Relaxed structures: P-6m2 ZrTe(10-10) on P42/mnm FeGa3(001)

5 cells of ZrTe(10-10) on 2 of FeGa3(001), with [2-423] along [110]; the film is strained by +3.0% and +0.7% in the plane and −1.5% along its normal. The learned potential PET-MAD placed the film on the substrate, for up to three pairs of terminations. DFT then relaxed up to 6 Å on each side of the interface, with the rest of the substrate held and the rest of the film rigid, and the same atoms of each slab alone.

The interface (28 Fe, 84 Ga, 20 Te and 20 Zr atoms), relaxed in r2SCAN+rVV10:
152
Lattice="6.1677 6.1677 0 -6.1677 6.1677 0 0 0 48" pbc="T T F"
Ga -0.971 1.046 6.593
Ga -0.97 7.213 6.593
Ga -1.871 3.467 6.696
Ga -1.871 9.634 6.696
Ga -3.172 6.121 7.729
Ga 2.995 6.121 7.729
Ga 0.485 3.198 7.775
Ga 0.485 9.366 7.775
Fe -0.974 5.211 7.914
Fe 5.194 5.211 7.914
Fe 0.89 0.898 8.053
Fe 0.89 7.066 8.053
Ga -0.98 0.991 9.501
Ga -5.195 5.196 9.49
Ga 0.973 5.196 9.49
Ga -0.98 7.158 9.501
Ga -2.111 4.047 9.619
Ga -4.01 8.254 9.621
Ga 2.158 8.254 9.621
Ga -2.111 10.215 9.619
Fe -2.122 2.122 11.188
Ga 0.004 3.089 11.163
Fe -4.04 4.041 11.197
Fe 2.128 4.041 11.197
Ga -3.077 6.158 11.17
Ga 3.091 6.158 11.17
Fe -2.122 8.29 11.188
Ga 0.004 9.257 11.163
Ga 2.126 2.126 12.722
Ga -2.126 4.042 12.722
Ga 4.042 4.042 12.722
Ga 2.126 8.294 12.722
Ga -0.958 0.958 12.892
Ga -5.21 5.21 12.892
Ga 0.958 5.21 12.892
Ga -0.958 7.125 12.892
Fe 0.966 0.966 14.422
Ga 0 3.084 14.422
Fe -0.966 5.202 14.422
Fe 5.202 5.202 14.422
Ga -3.084 6.168 14.422
Ga 3.084 6.168 14.422
Fe 0.966 7.134 14.422
Ga 0 9.252 14.422
Ga -0.958 0.958 15.953
Ga -5.21 5.21 15.953
Ga 0.958 5.21 15.953
Ga -0.958 7.125 15.953
Ga 2.126 2.126 16.122
Ga -2.126 4.042 16.122
Ga 4.042 4.042 16.122
Ga 2.126 8.294 16.122
Fe -2.118 2.118 17.653
Ga 0 3.084 17.653
Fe 2.118 4.05 17.653
Fe -4.05 4.05 17.653
Ga -3.084 6.168 17.653
Ga 3.084 6.168 17.653
Fe -2.118 8.285 17.653
Ga 0 9.252 17.653
Ga 2.126 2.126 19.183
Ga -2.126 4.042 19.183
Ga 4.042 4.042 19.183
Ga 2.126 8.294 19.183
Ga -0.958 0.958 19.353
Ga -5.21 5.21 19.353
Ga 0.958 5.21 19.353
Ga -0.958 7.125 19.353
Fe 0.966 0.966 20.883
Ga 0 3.084 20.883
Fe -0.966 5.202 20.883
Fe 5.202 5.202 20.883
Ga -3.084 6.168 20.883
Ga 3.084 6.168 20.883
Fe 0.966 7.134 20.883
Ga 0 9.252 20.883
Ga -0.958 0.958 22.413
Ga -5.21 5.21 22.413
Ga 0.958 5.21 22.413
Ga -0.958 7.125 22.413
Ga 2.126 2.126 22.583
Ga -2.126 4.042 22.583
Ga 4.042 4.042 22.583
Ga 2.126 8.294 22.583
Ga -0.007 3.076 24.118
Fe 2.121 4.033 24.112
Ga -3.106 6.17 24.133
Ga 3.074 6.156 24.107
Fe -2.136 8.307 24.094
Fe 4.032 8.283 24.118
Ga 0.002 9.263 24.102
Fe 2.137 10.188 24.109
Ga 2.082 2.141 25.748
Ga -2.119 4.059 25.72
Ga 5.148 7.15 25.737
Ga 2.115 8.261 25.725
Ga -2.089 10.166 25.706
Ga 1.011 5.108 25.788
Ga -1.028 7.243 25.756
Ga 1.045 11.262 25.819
Fe -0.823 5.457 27.228
Fe 0.791 0.814 27.279
Fe 0.786 6.951 27.336
Fe -0.796 11.437 27.263
Ga 3.029 5.806 27.499
Ga -3.093 6.235 27.5
Ga -0.005 9.213 27.649
Ga -0.088 3.183 27.655
Ga 4.86 7.286 28.632
Ga 2.248 7.745 29.121
Ga -5.297 5.59 29.298
Ga -0.766 6.271 29.387
Te -2.356 4.024 31.035
Te -3.627 7.848 31.034
Te 1.353 5.246 31.126
Te 0.008 9.049 31.078
Te 4.999 6.544 31.288
Zr -4.798 5.323 32.174
Zr -1.173 6.535 32.205
Zr 2.452 7.802 32.203
Zr 0.068 2.852 32.298
Zr 3.76 4.039 32.325
Te 0.71 0.972 34.426
Te -0.554 4.71 34.427
Te 3.138 5.949 34.428
Te -1.779 8.367 34.438
Te 1.919 9.636 34.402
Zr -1.765 2.233 35.489
Zr 1.922 3.462 35.484
Zr -3.014 5.918 35.514
Zr 0.691 7.17 35.5
Zr -0.559 10.854 35.492
Te -2.398 4.076 37.664
Te 1.303 5.309 37.664
Te 5.003 6.543 37.664
Te -3.631 7.776 37.664
Te 0.069 9.01 37.664
Zr 0.07 2.843 38.739
Zr 3.771 4.076 38.739
Zr -4.864 5.31 38.739
Zr -1.163 6.543 38.739
Zr 2.537 7.777 38.739
Te 0.698 0.996 40.955
Te -0.536 4.697 40.955
Te 3.165 5.931 40.955
Te -1.769 8.398 40.955
Te 1.931 9.631 40.955
Zr -1.768 2.23 41.501
Zr 1.933 3.464 41.501
Zr -3.001 5.931 41.501
Zr 0.699 7.164 41.501
Zr -0.534 10.865 41.501

The strained slab of P-6m2 ZrTe(10-10) alone (20 Te and 20 Zr atoms), relaxed in r2SCAN+rVV10:
40
Lattice="6.1677 6.1677 0 -6.1677 6.1677 0 0 0 24" pbc="T T F"
Te -2.491 4.046 6.812
Te 1.21 5.279 6.812
Te 4.91 6.513 6.812
Te -3.724 7.746 6.812
Te -0.024 8.98 6.812
Zr -0.023 2.812 7.996
Zr 3.677 4.045 7.996
Zr -4.958 5.279 7.996
Zr -1.256 6.513 7.996
Zr 2.443 7.746 7.996
Te 0.594 0.962 10.155
Te -0.64 4.662 10.155
Te 3.061 5.896 10.155
Te -1.873 8.363 10.155
Te 1.827 9.596 10.155
Zr -1.873 2.195 11.203
Zr 1.827 3.429 11.203
Zr -3.107 5.896 11.203
Zr 0.594 7.129 11.203
Zr -0.64 10.83 11.203
Te -2.489 4.046 13.381
Te 1.212 5.279 13.381
Te 4.912 6.513 13.381
Te -3.722 7.746 13.381
Te -0.022 8.98 13.381
Zr -0.021 2.812 14.456
Zr 3.68 4.046 14.456
Zr -4.955 5.28 14.456
Zr -1.254 6.513 14.456
Zr 2.447 7.747 14.456
Te 0.607 0.966 16.671
Te -0.627 4.667 16.671
Te 3.074 5.901 16.671
Te -1.86 8.368 16.671
Te 1.84 9.601 16.671
Zr -1.859 2.2 17.218
Zr 1.842 3.434 17.218
Zr -3.092 5.901 17.218
Zr 0.608 7.134 17.218
Zr -0.625 10.835 17.218

The interface (28 Fe, 84 Ga, 20 Te and 20 Zr atoms), relaxed in r2SCAN+rVV10:
152
Lattice="6.1677 6.1677 0 -6.1677 6.1677 0 0 0 48" pbc="T T F"
Ga -2.204 3.948 6.617
Ga -3.96 8.364 6.613
Ga 2.207 8.364 6.613
Ga -2.204 10.116 6.617
Ga 0.009 3.088 7.786
Ga -3.096 6.151 7.795
Ga 3.071 6.151 7.795
Ga 0.009 9.256 7.786
Fe 0.884 0.885 7.999
Fe -0.888 5.283 7.995
Fe 5.279 5.283 7.995
Fe 0.884 7.053 7.999
Ga 1.008 5.152 9.484
Ga -1.022 7.187 9.468
Ga 5.145 7.187 9.468
Ga 1.008 11.319 9.484
Ga -4.055 8.275 9.649
Ga 2.113 8.275 9.649
Ga -2.103 4.058 9.655
Ga -2.103 10.226 9.655
Fe -2.125 2.126 11.207
Ga 0.001 3.076 11.202
Fe -4.043 4.043 11.209
Fe 2.124 4.043 11.209
Ga -3.081 6.166 11.201
Ga 3.086 6.166 11.201
Fe -2.125 8.293 11.207
Ga 0.001 9.243 11.202
Ga 2.126 2.126 12.743
Ga -2.126 4.042 12.743
Ga 4.042 4.042 12.743
Ga 2.126 8.294 12.743
Ga -0.958 0.958 12.913
Ga -5.21 5.21 12.913
Ga 0.958 5.21 12.913
Ga -0.958 7.125 12.913
Fe 0.966 0.966 14.443
Ga 0 3.084 14.443
Fe -0.966 5.202 14.443
Fe 5.202 5.202 14.443
Ga -3.084 6.168 14.443
Ga 3.084 6.168 14.443
Fe 0.966 7.134 14.443
Ga 0 9.252 14.443
Ga -0.958 0.958 15.973
Ga -5.21 5.21 15.973
Ga 0.958 5.21 15.973
Ga -0.958 7.125 15.973
Ga 2.126 2.126 16.143
Ga -2.126 4.042 16.143
Ga 4.042 4.042 16.143
Ga 2.126 8.294 16.143
Fe -2.118 2.118 17.674
Ga 0 3.084 17.674
Fe 2.118 4.05 17.674
Fe -4.05 4.05 17.674
Ga -3.084 6.168 17.674
Ga 3.084 6.168 17.674
Fe -2.118 8.285 17.674
Ga 0 9.252 17.674
Ga 2.126 2.126 19.204
Ga -2.126 4.042 19.204
Ga 4.042 4.042 19.204
Ga 2.126 8.294 19.204
Ga -0.958 0.958 19.374
Ga -5.21 5.21 19.374
Ga 0.958 5.21 19.374
Ga -0.958 7.125 19.374
Fe 0.966 0.966 20.904
Ga 0 3.084 20.904
Fe -0.966 5.202 20.904
Fe 5.202 5.202 20.904
Ga -3.084 6.168 20.904
Ga 3.084 6.168 20.904
Fe 0.966 7.134 20.904
Ga 0 9.252 20.904
Ga -0.958 0.958 22.434
Ga -5.21 5.21 22.434
Ga 0.958 5.21 22.434
Ga -0.958 7.125 22.434
Ga 2.126 2.126 22.604
Ga -2.126 4.042 22.604
Ga 4.042 4.042 22.604
Ga 2.126 8.294 22.604
Ga -0.007 3.108 24.145
Fe -4.04 4.042 24.113
Ga -3.048 6.161 24.138
Ga 3.046 6.169 24.133
Fe 4.04 8.287 24.113
Fe 2.119 4.043 24.151
Fe -2.12 8.289 24.159
Ga 0.003 9.225 24.15
Ga 2.118 8.271 25.642
Ga -2.127 4.052 25.676
Ga 4.067 4.085 25.657
Ga -4.071 8.244 25.662
Ga -5.107 5.124 25.833
Ga 5.098 7.181 25.825
Ga 1.048 5.134 25.975
Ga -1.053 7.202 25.987
Fe -0.956 5.209 27.332
Fe -5.376 6.954 27.302
Fe 0.984 7.146 27.35
Fe -0.79 11.532 27.304
Ga -0.046 3.031 27.49
Ga -3.115 6.108 27.648
Ga 3.101 6.104 27.629
Ga 0.004 9.288 27.552
Ga 2.396 8.533 28.624
Ga 2.184 2.212 28.656
Ga -2.211 10.079 28.664
Ga -1.964 4.029 29.163
Te -3.964 5.123 31.143
Te -0.217 6.397 31.086
Te 1.042 2.623 31.202
Te 3.489 7.496 31.212
Te -1.462 10.046 31.306
Zr -1.466 3.901 32.224
Zr 2.182 5.114 32.376
Zr 5.96 6.344 32.393
Zr -2.668 7.537 32.368
Zr 1.04 8.797 32.358
Te -0.845 2.056 34.482
Te 2.863 3.254 34.513
Te -2.06 5.694 34.489
Te 1.627 6.955 34.52
Te 0.406 10.645 34.515
Zr -4.541 6.952 35.542
Zr -0.842 8.179 35.55
Zr 0.407 4.491 35.562
Zr 4.11 5.731 35.551
Zr 2.86 9.418 35.563
Te 1.015 2.636 37.727
Te -3.919 5.104 37.727
Te -0.218 6.337 37.727
Te 3.482 7.571 37.727
Te -1.452 10.038 37.727
Zr -1.451 3.87 38.802
Zr 2.25 5.104 38.802
Zr 5.95 6.337 38.802
Zr -2.684 7.571 38.802
Zr 1.016 8.804 38.802
Te -0.824 2.024 41.018
Te 2.877 3.258 41.018
Te -2.057 5.725 41.018
Te 1.644 6.958 41.018
Te 0.41 10.659 41.018
Zr 0.412 4.492 41.565
Zr 4.112 5.725 41.565
Zr -4.523 6.959 41.565
Zr -0.822 8.192 41.565
Zr 2.879 9.426 41.565
